Relaxed crystal structures

Cs2GaAlTe4 (I-42m), relaxed in r2SCAN+rVV10:
{"group": "I-42m", "cell": {"a": 9.051, "c": 7.128}, "sites": [["Cs", "4c", 0, 0.5, 0], ["Ga", "2a", 0, 0, 0], ["Al", "2b", 0, 0, 0.5], ["Te", "8i", 0.1542, 0.1542, 0.2502]]}

SrLa2Ga2ZrN6 (Cc), relaxed in r2SCAN+rVV10:
{"group": "Cc", "cell": {"a": 5.627, "b": 10.685, "c": 11.837, "beta": 87.43}, "sites": [["La", "4a", 0.737, 0.6955, 0.152], ["La", "4a", 0.2593, 0.7207, 0.353], ["Zr", "4a", 0.7151, 0.3772, 0.0681], ["Sr", "4a", 0.2421, 0.4074, 0.4341], ["Ga", "4a", 0.7282, 0.0055, 0.17], ["Ga", "4a", 0.2527, 0.0092, 0.345], ["N", "4a", -0.043, 1.034, 0.279], ["N", "4a", -0.06, 0.422, 0.2254], ["N", "4a", 0.683, 0.192, 0.1337], ["N", "4a", 0.3346, 0.1776, 0.3984], ["N", "4a", 0.8465, 0.891, 0.0503], ["N", "4a", 0.2513, 0.9156, 0.4846]]}

La4Ga2AsN5 (C2/c), relaxed in r2SCAN+rVV10:
{"group": "C2/c", "cell": {"a": 6.381, "b": 10.945, "c": 12.319, "beta": 88.21}, "sites": [["La", "8f", 0.7649, 0.6905, 0.1422], ["La", "8f", 0.7008, 0.3875, 0.0685], ["Ga", "8f", 0.7671, 0.009, 0.1547], ["N", "4e", 0, 0.0344, 0.25], ["As", "4e", 0, 0.393, 0.25], ["N", "8f", 0.6597, 0.1709, 0.1148], ["N", "8f", 0.8247, 0.8969, 0.0305]]}

La16Ga8AsN23 (P2), relaxed in r2SCAN+rVV10:
{"group": "P2", "cell": {"a": 5.774, "b": 10.982, "c": 12.136, "beta": 86.89}, "sites": [["La", "2e", 0.7486, 0.7069, 0.8977], ["La", "2e", 0.251, 0.1939, 0.8951], ["La", "2e", 0.2615, 0.2951, 0.5972], ["La", "2e", 0.7597, 0.7963, 0.5999], ["La", "2e", 0.7259, 0.3926, 0.8062], ["La", "2e", 0.247, 0.8946, 0.8233], ["La", "2e", 0.2624, 0.6109, 0.6685], ["La", "2e", 0.7679, 0.1029, 0.6736], ["Ga", "2e", 0.733, 0.0005, 0.9115], ["Ga", "2e", 0.2671, 0.5192, 0.8986], ["Ga", "2e", 0.27, 1.0006, 0.5856], ["Ga", "2e", 0.7702, 0.5036, 0.584], ["As", "1a", 0, 0.3993, 0], ["N", "1a", 0, 0.0093, 0], ["N", "1c", 0.5, 0.5472, 0], ["N", "1b", 0, 0.9914, 0.5], ["N", "1d", 0.5, 0.4994, 0.5], ["N", "1c", 0.5, 0.9055, 0], ["N", "1b", 0, 0.6022, 0.5], ["N", "1d", 0.5, 0.1, 0.5], ["N", "2e", 0.6668, 0.1723, 0.8725], ["N", "2e", 0.184, 0.687, 0.8664], ["N", "2e", 0.3304, 0.8268, 0.619], ["N", "2e", 0.8275, 0.3262, 0.615], ["N", "2e", 0.779, 0.9004, 0.7774], ["N", "2e", 0.3073, 0.4065, 0.7709], ["N", "2e", 0.2079, 0.1033, 0.716], ["N", "2e", 0.7242, 0.6034, 0.7177]]}

La3InGa2N6 (Cc), relaxed in r2SCAN+rVV10:
{"group": "Cc", "cell": {"a": 5.601, "b": 10.733, "c": 11.996, "beta": 88.41}, "sites": [["La", "4a", 0.737, 0.6999, 0.152], ["La", "4a", 0.2528, 0.7152, 0.3516], ["In", "4a", 0.7139, 0.3819, 0.0725], ["La", "4a", 0.2294, 0.3992, 0.4466], ["Ga", "4a", 0.7158, -0.0027, 0.1776], ["Ga", "4a", 0.2406, 0.0077, 0.346], ["N", "4a", -0.0758, 1.0157, 0.2976], ["N", "4a", -0.077, 0.4159, 0.2292], ["N", "4a", 0.676, 0.1769, 0.1406], ["N", "4a", 0.3199, 0.1801, 0.3876], ["N", "4a", 0.824, 0.8957, 0.0523], ["N", "4a", 0.2575, 0.9085, 0.4817]]}

TlLa8Ga3N12 (P-1), relaxed in r2SCAN+rVV10:
{"group": "P-1", "cell": {"a": 5.744, "b": 11.047, "c": 12.052, "alpha": 90.27, "beta": 86.31, "gamma": 89.27}, "sites": [["La", "2i", 0.7392, 0.7142, 0.1538], ["La", "2i", 0.2704, 0.7082, 0.3521], ["La", "2i", 0.2267, 0.2031, 0.15], ["La", "2i", 0.7534, 0.2029, 0.3506], ["La", "2i", 0.7098, 0.3872, 0.0807], ["La", "2i", 0.2542, 0.3933, 0.4258], ["La", "2i", 0.244, 0.9003, 0.074], ["La", "2i", 0.7687, 0.8946, 0.4266], ["Ga", "2i", 0.733, 0.0025, 0.1646], ["Ga", "2i", 0.2712, 0.0028, 0.3376], ["Tl", "2i", 0.1908, 0.5083, 0.1592], ["Ga", "2i", 0.762, 0.4976, 0.3421], ["N", "2i", 0.0048, 0.014, 0.2491], ["N", "2i", 0.4993, 0.5115, 0.2566], ["N", "2i", 0.973, 0.3798, 0.2566], ["N", "2i", 0.5086, 0.9047, 0.2535], ["N", "2i", 0.662, 0.1745, 0.1314], ["N", "2i", 0.3216, 0.1767, 0.3744], ["N", "2i", 0.1791, 0.701, 0.1254], ["N", "2i", 0.8364, 0.672, 0.3713], ["N", "2i", 0.787, 0.9013, 0.0308], ["N", "2i", 0.2164, 0.9021, 0.4708], ["N", "2i", 0.2982, 0.3879, 0.0165], ["N", "2i", 0.713, 0.3984, 0.4753]]}

BaGaThN3 (C2/c), relaxed in r2SCAN+rVV10:
{"group": "C2/c", "cell": {"a": 5.854, "b": 11.066, "c": 12.111, "beta": 89.78}, "sites": [["Ba", "8f", 0.7293, 0.7163, 0.154], ["Th", "8f", 0.7122, 0.3979, 0.076], ["Ga", "8f", 0.7356, 0.0143, 0.1621], ["N", "4e", 0, 0.9739, 0.25], ["N", "4e", 0, 0.4368, 0.25], ["N", "8f", 0.7156, 0.1854, 0.1126], ["N", "8f", 0.8021, 0.9204, 0.0279]]}

Ba2GaVN4 (Cmc21), relaxed in r2SCAN:
{"group": "Cmc2_1", "cell": {"a": 5.891, "b": 11.754, "c": 7.713}, "sites": [["Ba", "4a", 0, 0.5759, 0.064], ["Ba", "4a", 0, 0.914, 0.9394], ["Ga", "4a", 0, 0.3008, 0.1485], ["V", "4a", 0, 0.1928, 0.8666], ["N", "4a", 0, 0.3454, 0.8968], ["N", "4a", 0, 0.1375, 0.0881], ["N", "8b", 0.2574, 0.3661, 0.2562]]}

Cs5Ga2Al3Te10 (I4/mcm), relaxed in r2SCAN+rVV10:
{"group": "I4/mcm", "cell": {"a": 9.056, "c": 35.613}, "sites": [["Cs", "4a", 0, 0, 0.25], ["Cs", "8f", 0, 0, 0.05], ["Cs", "8f", 0, 0, 0.15], ["Al", "4b", 0, 0.5, 0.25], ["Ga", "8g", 0, 0.5, 0.1499], ["Al", "8g", 0, 0.5, 0.0498], ["Te", "8h", 0.1545, 0.6545, 0], ["Te", "16l", 0.1542, 0.6542, 0.2001], ["Te", "16l", 0.1541, 0.6541, 0.4002]]}

Cs2GaAlTe4 (C2/c), relaxed in r2SCAN+rVV10:
{"group": "C2/c", "cell": {"a": 11.876, "b": 11.876, "c": 17.935, "beta": 99.5}, "sites": [["Cs", "8f", 0.0388, 0.1887, 0.399], ["Cs", "8f", 0.2151, 0.4359, 0.1067], ["Ga", "8f", 0.1039, 0.1891, 0.6703], ["Al", "8f", 0.1436, 0.4365, 0.8304], ["Te", "4e", 0, 0.4277, 0.25], ["Te", "4e", 0, 0.9479, 0.25], ["Te", "8f", 0.0433, 0.3128, 0.9221], ["Te", "8f", 0.2071, 0.0615, 0.58], ["Te", "8f", 0.2399, 0.1859, 0.2503]]}

Cs2GaAlTe4 (C2), relaxed in r2SCAN+rVV10:
{"group": "C2", "cell": {"a": 8.063, "b": 13.178, "c": 6.612, "beta": 114.86}, "sites": [["Cs", "2a", 0, 0.36, 0], ["Cs", "2b", 0, 0.6275, 0.5], ["Ga", "2a", 0, -0.0097, 0], ["Al", "2b", 0, -0.0034, 0.5], ["Te", "4c", 0.1901, 0.1071, 0.8529], ["Te", "4c", 0.8085, 0.8803, 0.6458]]}
